Relaxed structures from a DFT study of interstitial H near the interface of SiO2 on Si(001) (model 2)

They can include metastable forms and reference structures, such as a clean host or a free molecule. Learned potentials proposed many of the starting structures, and made any amorphous part.

A periodic cell (H7O84Si167, charge +1), relaxed in r2SCAN:
258
Lattice="12.1738 0 0 0 12.1738 0 0.0833 -0.0539 29.9199" pbc="T T T"
H 12.143 8.177 0.038
Si 9.102 6.891 0.207
Si 7.037 10.678 0.514
Si 4.109 5.245 0.637
Si 0.955 0.384 0.787
O 7.839 7.744 0.783
O 8.8 5.429 0.892
Si 10.276 2.824 0.967
H 3.548 1.221 1.087
O 3.864 6.787 1.051
Si 11.177 7.755 1.065
O 2.07 11.411 1.12
Si 4.938 1.734 1.206
Si 0.074 4.121 1.22
Si 10.938 11.585 1.212
H 8.971 3.344 1.91
O 2.985 9.09 1.87
Si 7.316 8.791 1.955
Si 6.156 0.007 2.188
Si 1.146 2.311 2.28
Si 4.713 3.744 2.337
Si 8.632 4.807 2.392
Si 3.54 7.644 2.404
Si 2.523 10.556 2.44
Si 9.954 1.058 2.465
Si 12.058 6.087 2.461
Si 11.003 9.63 2.463
Si 5.57 8.012 3.517
Si 7.922 0.665 3.603
Si 6.636 4.323 3.581
Si 9.031 9.198 3.616
Si 4.355 11.492 3.607
Si 2.953 3.004 3.676
Si 1.803 6.678 3.706
Si 0.644 10.223 3.816
Si 11.65 1.811 3.856
Si 10.316 5.5 3.868
Si 6.087 6.17 4.944
Si 3.677 1.161 4.964
Si 7.313 2.491 4.967
Si 2.385 4.837 5.05
Si 4.93 9.724 5.023
Si 8.496 11.009 5.01
Si 9.633 7.385 5.071
Si 0.05 12.105 5.121
Si 10.966 3.645 5.159
Si 1.221 8.436 5.167
Si 5.487 1.837 6.335
Si 4.263 5.486 6.335
Si 1.894 0.566 6.412
Si 9.102 3.039 6.424
Si 7.85 6.712 6.418
Si 11.507 7.901 6.445
Si 3.098 9.098 6.409
Si 6.705 10.37 6.398
Si 10.337 11.547 6.399
Si 0.614 4.269 6.484
Si 6.097 0.021 7.732
Si 4.881 3.659 7.716
Si 9.736 1.197 7.759
Si 1.248 2.398 7.769
Si 8.497 4.877 7.768
Si 12.138 6.09 7.818
Si 3.666 7.282 7.762
Si 7.278 8.545 7.773
Si 10.937 9.741 7.787
Si 2.478 10.925 7.775
Si 7.919 0.589 9.11
Si 11.582 1.782 9.117
Si 3.066 3.038 9.115
Si 6.685 4.251 9.127
Si 1.823 6.718 9.131
Si 5.462 7.924 9.135
Si 9.108 9.127 9.129
Si 0.62 10.34 9.12
Si 4.292 11.579 9.116
Si 10.317 5.463 9.156
Si 3.666 1.206 10.493
Si 7.288 2.393 10.467
Si 10.943 3.601 10.465
Si 2.441 4.874 10.457
Si 6.099 6.103 10.476
Si 9.725 7.321 10.491
Si 1.219 8.54 10.511
Si 4.868 9.764 10.491
Si 8.525 10.952 10.493
Si 12.192 12.14 10.513
Si 9.117 2.962 11.815
Si 0.601 4.25 11.789
Si 4.273 5.484 11.815
Si 6.695 10.371 11.843
Si 1.858 0.569 11.876
Si 5.484 1.794 11.867
Si 7.91 6.732 11.852
Si 11.541 7.941 11.857
Si 3.042 9.19 11.865
Si 10.362 11.507 11.873
Si 1.248 2.442 13.141
Si 8.501 4.826 13.092
Si 12.123 6.071 13.13
Si 3.688 7.337 13.138
Si 9.711 1.138 13.213
Si 4.903 3.66 13.175
Si 7.351 8.602 13.218
Si 10.977 9.724 13.324
Si 2.429 10.946 13.349
Si 6.033 12.129 13.264
Si 1.802 6.737 14.376
Si 11.599 1.795 14.451
Si 3.082 3.039 14.499
Si 6.741 4.267 14.526
Si 10.272 5.426 14.464
Si 5.517 7.958 14.507
Si 7.87 0.518 14.598
Si 9.135 9.165 14.704
Si 4.267 11.502 14.749
Si 0.598 10.347 14.765
Si 2.542 4.981 15.691
Si 7.399 2.444 15.85
Si 10.971 3.599 15.778
Si 6.352 6.201 15.814
Si 9.402 7.112 15.87
Si 12.148 0.143 16.017
Si 3.666 1.283 15.959
Si 1.16 8.348 15.967
Si 4.861 9.569 16.111
Si 8.486 10.982 16.157
O 7.867 6.652 16.431
Si 0.61 4.483 16.952
Si 4.223 6.029 17.03
Si 11.489 7.289 17.125
Si 10.1 0.271 17.25
Si 5.565 1.985 17.195
Si 9.351 2.6 17.184
Si 1.794 0.906 17.341
Si 3.213 8.222 17.283
Si 6.75 9.95 17.539
O 12.123 5.855 17.6
O 5.311 3.327 18.08
O 6.031 0.841 18.242
H 2.163 11.945 18.225
Si 1.456 2.992 18.51
O 11.34 8.1 18.518
O 9.136 3.371 18.641
Si 4.264 4.395 18.701
O 3.007 8.533 18.887
O 2.885 3.601 19.036
Si 6.023 11.601 19.012
O 9.882 10.159 19.189
Si 7.285 8.378 19.34
O 8.838 7.827 19.405
Si 10.48 11.648 19.408
O 6.255 7.111 19.482
Si 10.239 8.637 19.547
O 4.528 11.367 19.605
O 0.468 2.903 19.792
O 12.053 11.661 19.854
O 4.874 4.929 20.1
Si 8.9 3.208 20.24
O 7.061 11.693 20.258
O 7.883 1.983 20.497
Si 2.943 8.329 20.494
Si 5.381 6.362 20.645
H 7.071 9.191 20.558
O 9.644 0.076 20.662
O 2.325 0.028 20.787
O 1.444 7.902 20.926
Si 8.111 0.471 21.024
O 10.306 2.881 20.963
O 8.245 4.505 20.966
O 4.075 7.268 20.988
O 10.968 8.641 20.979
Si 3.653 11.272 20.956
Si 11.889 2.727 21.202
O 3.242 9.737 21.211
Si 0.751 12.084 21.166
Si 12.201 7.884 21.707
O 0.152 1.281 21.774
O 11.73 6.342 21.78
O 6.316 6.007 21.931
O 4.557 11.729 22.208
O 0.132 3.819 22.3
Si 7.343 4.795 22.293
O 0.673 10.944 22.284
H 7.922 0.354 22.472
O 6.579 3.425 22.736
Si 12.024 5.265 22.932
O 0.126 8.593 23.173
Si 12.233 10.172 23.542
O 8.256 5.219 23.573
Si 4.597 0.009 23.75
O 4.963 1.575 23.748
O 1.172 5.766 23.696
O 10.721 10.717 23.762
O 10.832 5.297 24.01
Si 6.121 2.635 24.073
O 3.141 11.909 24.405
Si 9.439 4.785 24.595
O 5.707 11.391 24.607
O 9.566 3.17 24.713
O 8.21 10.637 24.733
O 7.347 1.833 24.785
O 6.332 8.868 24.93
O 0.967 10.463 24.862
O 3.262 5.191 24.994
O 5.634 6.337 24.954
Si 9.734 11.08 24.987
O 5.519 3.724 25.097
O 9.686 0.524 25.195
Si 1.678 5.386 25.163
Si 6.734 10.384 25.313
Si 8.848 1.897 25.393
Si 4.766 5.081 25.488
Si 2.391 10.958 25.465
O 1 3.965 25.601
Si 6.064 7.596 25.868
O 3.328 9.694 25.852
O 9.217 5.45 26.063
O 1.316 6.607 26.173
O 10.301 10.171 26.2
O 2.912 2.414 26.601
O 7.396 7.249 26.72
O 0.452 1.538 26.797
Si 1.379 2.893 26.759
O 4.873 7.902 26.92
O 2.15 11.723 26.869
O 8.765 2.196 26.985
O 6.691 10.525 26.95
O 4.734 5.146 27.109
H 3.636 2.682 27.177
Si 8.288 6.017 27.255
Si 3.744 8.994 27.258
O 12.032 8.492 27.459
Si 11.133 9.857 27.534
Si 0.905 0.211 27.643
Si 1.111 7.43 27.55
O 7.319 4.806 27.75
O 11.996 11.2 27.839
O 2.439 8.296 27.911
O 5.457 2.909 28.079
O 1.106 3.674 28.14
Si 5.785 4.503 28.138
O 5.568 0.285 28.264
O 4.428 10.061 28.287
Si 5.855 10.849 28.324
O 9.263 0.103 28.47
Si 8.881 1.672 28.483
O 9.152 6.57 28.522
O 0.924 6.281 28.704
O 10.012 9.743 28.732
Si 5.903 1.671 29.035
O 1.274 0.73 29.143
O 7.501 1.842 29.3
O 9.951 2.579 29.327
Si 1.32 4.794 29.256
O 5.506 5.122 29.6
Si 9.393 11.042 29.555
O 2.889 4.719 29.71

A periodic cell (H7O84Si167, charge +1), relaxed in r2SCAN:
258
Lattice="12.1738 0 0 0 12.1738 0 0.0833 -0.0539 29.9199" pbc="T T T"
Si 8.803 6.814 0.202
O 10.298 7.315 0.218
H 0.477 8.345 0.246
Si 7.03 10.736 0.545
Si 4.105 5.262 0.685
O 8.462 5.371 0.745
O 7.677 7.805 0.701
Si 0.95 0.413 0.813
H 3.533 1.213 1.145
Si 10.085 2.991 1.091
O 3.921 6.818 1.082
O 2.053 11.419 1.136
Si 4.919 1.742 1.234
Si 0.042 4.085 1.216
Si 11.591 7.864 1.156
Si 10.924 11.657 1.242
O 2.983 9.101 1.9
Si 7.274 8.848 1.976
Si 6.161 0.043 2.227
Si 8.71 4.542 2.202
Si 1.154 2.33 2.299
Si 4.744 3.752 2.366
Si 3.563 7.663 2.436
Si 9.937 1.145 2.486
Si 12.156 6.047 2.495
Si 11.047 9.699 2.481
Si 2.526 10.576 2.459
Si 6.736 4.271 3.539
Si 7.945 0.664 3.638
Si 5.585 8.022 3.55
Si 9.059 9.175 3.587
Si 4.362 11.502 3.626
Si 2.97 3.01 3.69
Si 10.267 5.504 3.747
Si 1.857 6.672 3.757
Si 11.66 1.825 3.874
Si 0.668 10.262 3.861
Si 6.145 6.13 4.907
Si 3.69 1.171 4.985
Si 7.319 2.479 4.995
Si 9.651 7.357 5.035
Si 4.941 9.736 5.047
Si 8.512 10.987 5
Si 10.966 3.689 5.115
Si 2.426 4.83 5.085
Si 1.238 8.445 5.18
Si 0.064 12.135 5.153
Si 4.317 5.48 6.334
Si 1.91 0.582 6.436
Si 5.499 1.836 6.358
Si 9.127 3.051 6.415
Si 7.874 6.71 6.405
Si 11.512 7.895 6.432
Si 3.11 9.106 6.427
Si 6.728 10.367 6.408
Si 10.345 11.544 6.403
Si 0.611 4.284 6.474
Si 6.114 0.019 7.743
Si 4.902 3.662 7.734
Si 9.748 1.205 7.754
Si 1.251 2.418 7.773
Si 8.514 4.88 7.767
Si 12.15 6.098 7.818
Si 3.692 7.279 7.758
Si 7.293 8.536 7.771
Si 10.946 9.735 7.783
Si 2.491 10.934 7.79
Si 7.935 0.599 9.114
Si 11.59 1.784 9.119
Si 3.072 3.052 9.119
Si 6.705 4.257 9.136
Si 1.84 6.721 9.126
Si 5.479 7.926 9.139
Si 9.119 9.127 9.13
Si 0.627 10.34 9.121
Si 4.307 11.581 9.127
Si 10.329 5.469 9.159
Si 3.674 1.214 10.494
Si 7.301 2.398 10.476
Si 10.951 3.605 10.467
Si 2.449 4.884 10.464
Si 6.11 6.108 10.483
Si 9.734 7.324 10.495
Si 1.232 8.542 10.51
Si 4.881 9.766 10.497
Si 8.536 10.956 10.492
Si 12.199 12.142 10.515
Si 9.127 2.968 11.823
Si 0.607 4.256 11.792
Si 4.281 5.492 11.821
Si 6.706 10.378 11.847
Si 1.866 0.573 11.876
Si 5.491 1.802 11.87
Si 7.919 6.739 11.859
Si 11.552 7.946 11.858
Si 3.051 9.194 11.868
Si 10.369 11.511 11.876
Si 1.254 2.447 13.142
Si 8.506 4.833 13.099
Si 12.127 6.076 13.133
Si 3.693 7.344 13.145
Si 9.718 1.142 13.217
Si 4.909 3.666 13.18
Si 7.359 8.609 13.225
Si 10.984 9.728 13.327
Si 6.039 12.136 13.266
Si 2.435 10.952 13.351
Si 1.804 6.745 14.38
Si 11.604 1.802 14.455
Si 3.087 3.044 14.502
Si 6.745 4.275 14.533
Si 10.276 5.436 14.469
Si 5.523 7.967 14.514
Si 7.874 0.525 14.602
Si 9.141 9.173 14.712
Si 0.602 10.353 14.768
Si 4.271 11.508 14.751
Si 2.545 4.988 15.691
Si 10.972 3.608 15.779
Si 6.356 6.209 15.82
Si 7.4 2.45 15.856
Si 9.405 7.119 15.878
Si 12.152 0.149 16.021
Si 3.668 1.288 15.964
Si 1.157 8.354 15.974
Si 4.859 9.576 16.116
Si 8.49 10.992 16.163
O 7.87 6.66 16.441
Si 0.612 4.489 16.949
Si 4.222 6.038 17.032
Si 11.488 7.292 17.137
Si 5.565 1.991 17.201
Si 9.351 2.612 17.187
Si 10.102 0.287 17.251
Si 1.796 0.91 17.347
Si 3.209 8.229 17.287
Si 6.745 9.962 17.545
O 12.129 5.859 17.605
O 5.308 3.335 18.085
H 2.164 11.954 18.237
O 6.026 0.854 18.26
Si 1.452 2.999 18.506
O 11.333 8.084 18.542
O 9.132 3.38 18.65
Si 4.256 4.402 18.698
O 2.994 8.54 18.892
O 2.879 3.606 19.041
Si 6.018 11.61 19.021
O 9.893 10.176 19.165
O 8.826 7.854 19.429
Si 7.271 8.396 19.353
Si 10.484 11.664 19.407
O 6.247 7.122 19.5
Si 10.232 8.657 19.55
O 4.523 11.376 19.62
O 0.454 2.923 19.786
O 12.054 11.681 19.87
O 4.862 4.936 20.102
Si 8.891 3.213 20.245
O 7.054 11.698 20.272
O 7.881 1.984 20.508
Si 2.925 8.338 20.498
Si 5.36 6.37 20.648
H 7.046 9.206 20.573
O 9.642 0.076 20.667
O 2.323 0.041 20.815
O 1.427 7.916 20.938
Si 8.11 0.472 21.031
O 10.297 2.904 20.978
O 8.22 4.502 20.978
O 4.055 7.274 20.995
O 10.958 8.692 20.986
Si 3.647 11.277 20.969
Si 11.884 2.754 21.199
O 3.225 9.745 21.218
Si 0.745 12.109 21.183
Si 12.18 7.919 21.712
O 0.155 1.315 21.783
O 11.683 6.382 21.775
O 6.282 6.002 21.943
O 4.556 11.719 22.226
O 0.126 3.86 22.289
Si 7.298 4.782 22.289
O 0.649 10.982 22.314
H 7.925 0.359 22.481
O 6.546 3.409 22.743
Si 11.986 5.3 22.917
O 0.105 8.621 23.182
O 8.196 5.204 23.589
Si 12.204 10.197 23.56
O 1.095 5.833 23.717
Si 4.575 0.004 23.765
O 4.934 1.571 23.769
O 10.685 10.728 23.778
O 10.779 5.305 23.987
Si 6.082 2.639 24.09
O 3.117 11.895 24.408
Si 9.408 4.746 24.553
O 5.685 11.405 24.643
O 9.547 3.144 24.689
O 7.305 1.867 24.842
O 8.178 10.603 24.77
O 6.266 8.874 24.943
O 0.927 10.485 24.89
O 3.172 5.208 24.969
O 5.545 6.337 24.967
Si 9.699 11.072 25.009
O 5.46 3.744 25.089
O 9.626 0.512 25.222
Si 1.594 5.426 25.179
Si 6.696 10.384 25.347
Si 8.819 1.899 25.426
Si 4.663 5.072 25.481
Si 2.352 10.982 25.489
O 0.889 4.014 25.607
Si 5.948 7.61 25.863
O 3.273 9.716 25.909
O 9.161 5.407 26.055
O 1.262 6.641 26.205
O 10.285 10.167 26.214
O 2.873 2.522 26.403
Si 1.343 2.929 26.73
O 7.306 7.227 26.715
O 0.411 1.581 26.832
O 4.798 7.903 26.946
O 2.126 11.791 26.871
O 8.799 2.251 27.004
O 6.647 10.495 26.984
H 3.547 2.444 27.086
O 4.618 5.141 27.102
Si 8.076 5.896 27.105
Si 3.682 9.008 27.312
O 11.973 8.499 27.525
Si 1.055 7.437 27.603
Si 11.102 9.887 27.567
Si 0.875 0.249 27.668
O 7.178 4.713 27.677
O 11.982 11.222 27.844
O 2.382 8.305 27.963
O 5.296 2.866 28.083
O 1.204 3.693 28.133
Si 5.625 4.449 28.133
O 5.507 0.269 28.265
O 4.396 10.045 28.343
Si 5.822 10.841 28.366
O 9.238 0.17 28.509
Si 8.859 1.744 28.523
H 8.797 6.465 28.464
O 0.858 6.271 28.732
O 9.968 9.806 28.746
Si 5.831 1.654 29.044
O 1.275 0.748 29.16
O 7.42 1.893 29.24
Si 1.304 4.789 29.292
O 9.864 2.66 29.399
O 5.464 5.115 29.582
Si 9.381 11.107 29.589
O 2.864 4.779 29.776

A periodic cell (H7O84Si167, charge +1), relaxed in r2SCAN:
258
Lattice="12.1738 0 0 0 12.1738 0 0.0833 -0.0539 29.9199" pbc="T T T"
H 12.14 8.189 0.064
Si 9.092 6.938 0.185
Si 7.031 10.703 0.528
Si 4.024 5.193 0.611
O 7.849 7.856 0.691
Si 0.935 0.391 0.813
O 8.684 5.505 0.838
H 3.556 1.196 0.996
O 3.691 6.72 1.027
Si 11.169 7.757 1.085
O 2.042 11.403 1.122
Si 4.929 1.731 1.202
Si 10.919 11.61 1.243
Si 10.102 3.021 1.258
Si 0.061 4.116 1.298
Si 7.306 8.801 1.939
O 2.957 9.071 1.858
Si 6.137 0.011 2.2
Si 8.705 4.627 2.228
Si 1.14 2.302 2.312
Si 4.695 3.732 2.333
Si 3.488 7.611 2.386
Si 2.501 10.537 2.436
Si 9.9 1.081 2.479
Si 12.036 6.096 2.502
Si 10.978 9.637 2.475
Si 6.697 4.271 3.502
Si 5.551 7.968 3.467
Si 7.899 0.64 3.634
Si 9.009 9.177 3.62
Si 4.335 11.469 3.602
Si 2.953 2.982 3.689
Si 1.781 6.674 3.735
Si 10.244 5.471 3.832
Si 0.628 10.211 3.823
Si 11.628 1.801 3.871
Si 6.104 6.116 4.882
Si 3.669 1.137 4.972
Si 7.289 2.476 4.967
Si 4.917 9.682 4.996
Si 8.474 10.978 5.019
Si 2.376 4.82 5.054
Si 9.612 7.354 5.06
Si 0.03 12.089 5.127
Si 10.946 3.649 5.15
Si 1.203 8.43 5.184
Si 5.475 1.817 6.341
Si 4.276 5.464 6.306
Si 1.879 0.551 6.413
Si 9.088 3.023 6.416
Si 7.827 6.691 6.402
Si 11.482 7.88 6.441
Si 3.091 9.083 6.405
Si 6.679 10.337 6.393
Si 10.317 11.526 6.403
Si 0.597 4.255 6.481
Si 6.082 -0.004 7.728
Si 4.87 3.644 7.711
Si 3.666 7.258 7.744
Si 9.721 1.183 7.755
Si 1.234 2.385 7.767
Si 8.482 4.861 7.759
Si 12.127 6.075 7.815
Si 7.259 8.518 7.767
Si 10.92 9.719 7.787
Si 2.469 10.909 7.773
Si 7.905 0.568 9.105
Si 11.568 1.765 9.114
Si 3.053 3.026 9.111
Si 6.673 4.235 9.122
Si 10.303 5.447 9.15
Si 1.819 6.7 9.118
Si 5.448 7.904 9.133
Si 9.09 9.107 9.124
Si 0.608 10.321 9.114
Si 4.279 11.564 9.117
Si 3.656 1.194 10.49
Si 7.277 2.375 10.462
Si 10.931 3.587 10.46
Si 2.431 4.861 10.454
Si 6.088 6.086 10.474
Si 9.714 7.303 10.486
Si 1.214 8.522 10.504
Si 4.857 9.747 10.488
Si 8.513 10.934 10.489
Si 12.182 12.123 10.508
Si 9.106 2.946 11.81
Si 0.59 4.237 11.785
Si 4.263 5.47 11.814
Si 7.901 6.716 11.848
Si 11.534 7.925 11.85
Si 6.684 10.357 11.841
Si 1.848 0.555 11.871
Si 5.474 1.781 11.865
Si 3.032 9.175 11.864
Si 10.352 11.49 11.868
Si 1.241 2.43 13.137
Si 8.493 4.812 13.088
Si 12.114 6.058 13.127
Si 3.679 7.324 13.137
Si 9.703 1.123 13.208
Si 4.894 3.647 13.174
Si 7.343 8.588 13.214
Si 10.972 9.709 13.319
Si 2.421 10.934 13.346
Si 6.025 12.117 13.261
Si 11.592 1.782 14.447
Si 1.794 6.725 14.376
Si 3.074 3.026 14.499
Si 6.734 4.256 14.524
Si 10.264 5.413 14.462
Si 5.511 7.946 14.505
Si 7.863 0.506 14.595
Si 9.128 9.151 14.7
Si 4.259 11.491 14.747
Si 0.591 10.334 14.763
Si 2.535 4.97 15.691
Si 7.395 2.435 15.847
Si 10.966 3.587 15.775
Si 6.346 6.19 15.813
Si 9.396 7.1 15.869
Si 12.145 0.131 16.014
Si 3.661 1.272 15.962
Si 1.154 8.337 15.969
Si 4.856 9.558 16.107
Si 8.482 10.97 16.152
O 7.861 6.641 16.432
Si 0.602 4.472 16.952
Si 4.216 6.02 17.028
Si 11.482 7.278 17.127
Si 10.096 0.258 17.245
Si 5.564 1.978 17.193
Si 9.348 2.588 17.181
Si 1.788 0.897 17.343
Si 3.21 8.215 17.282
Si 6.745 9.941 17.536
O 12.114 5.843 17.601
O 5.311 3.318 18.083
O 6.042 0.837 18.24
H 2.157 11.937 18.228
Si 1.452 2.985 18.512
O 11.335 8.086 18.522
O 9.142 3.357 18.643
Si 4.261 4.387 18.698
O 3.017 8.538 18.887
O 2.883 3.591 19.034
Si 6.03 11.598 19.009
O 9.889 10.153 19.201
Si 7.28 8.373 19.339
O 8.834 7.826 19.415
Si 10.484 11.644 19.404
O 6.255 7.101 19.48
Si 10.238 8.629 19.553
O 4.535 11.378 19.61
O 0.473 2.908 19.805
O 12.059 11.664 19.852
O 4.867 4.923 20.1
Si 8.906 3.204 20.241
O 7.07 11.688 20.256
O 7.887 1.981 20.509
Si 2.953 8.336 20.493
Si 5.378 6.355 20.641
H 7.057 9.184 20.559
O 9.652 0.079 20.66
O 2.33 0.03 20.793
O 1.452 7.918 20.927
Si 8.118 0.467 21.022
O 10.31 2.886 20.974
O 8.249 4.505 20.961
O 4.078 7.267 20.99
O 10.968 8.624 20.987
Si 3.661 11.278 20.96
Si 11.893 2.727 21.212
O 3.26 9.741 21.215
Si 0.754 12.085 21.164
Si 12.212 7.885 21.71
O 0.154 1.278 21.781
O 11.765 6.336 21.79
O 6.312 5.998 21.929
O 4.561 11.745 22.215
O 0.135 3.811 22.323
Si 7.349 4.796 22.287
O 0.674 10.94 22.279
H 7.929 0.344 22.471
O 6.602 3.42 22.744
Si 12.038 5.262 22.948
O 0.134 8.593 23.179
Si 0.066 10.173 23.541
O 8.259 5.231 23.567
O 1.179 5.751 23.734
Si 4.603 0.022 23.756
O 4.97 1.59 23.767
O 10.726 10.715 23.763
O 10.837 5.314 24.017
Si 6.135 2.644 24.084
O 3.146 11.929 24.414
Si 9.441 4.797 24.587
O 5.716 11.411 24.615
O 9.579 3.178 24.692
O 8.218 10.64 24.735
O 7.356 1.842 24.813
O 5.604 6.365 24.949
O 6.319 8.887 24.921
O 0.97 10.478 24.861
O 3.261 5.146 25.026
Si 9.742 11.077 24.988
O 5.546 3.744 25.103
O 9.695 0.525 25.196
Si 1.685 5.384 25.202
Si 6.739 10.395 25.315
Si 8.871 1.905 25.375
Si 4.777 5.091 25.496
Si 2.387 10.98 25.47
O 0.997 3.974 25.666
Si 6.053 7.619 25.863
O 3.321 9.719 25.868
O 9.211 5.44 26.064
O 1.344 6.611 26.21
O 10.311 10.178 26.208
O 7.398 7.264 26.69
O 0.385 1.542 26.839
O 2.804 2.448 26.933
Si 1.267 2.925 26.869
O 4.879 7.933 26.933
O 2.137 11.766 26.861
O 8.843 2.228 26.979
O 6.709 10.527 26.951
O 4.758 5.159 27.115
H 3.535 2.921 27.342
Si 8.301 6.055 27.253
Si 3.749 9.026 27.275
O 12.034 8.492 27.474
Si 11.133 9.855 27.549
Si 1.125 7.443 27.584
Si 0.895 0.214 27.668
O 7.338 4.86 27.799
O 2.447 8.324 27.934
O 12.006 11.188 27.859
O 5.519 2.938 28.095
O 0.761 3.706 28.204
Si 5.803 4.539 28.163
O 5.67 0.318 28.258
O 4.438 10.111 28.283
Si 5.884 10.868 28.33
O 9.302 0.128 28.49
Si 8.877 1.666 28.458
O 9.191 6.628 28.487
O 0.933 6.299 28.741
O 10.003 9.757 28.738
H 10.788 2.962 28.83
Si 5.945 1.702 29.057
O 1.245 0.744 29.164
O 7.562 1.908 29.326
O 9.999 2.655 29.318
Si 1.243 4.796 29.307
O 2.848 4.618 29.613
O 5.454 5.146 29.612
Si 9.396 11.046 29.584
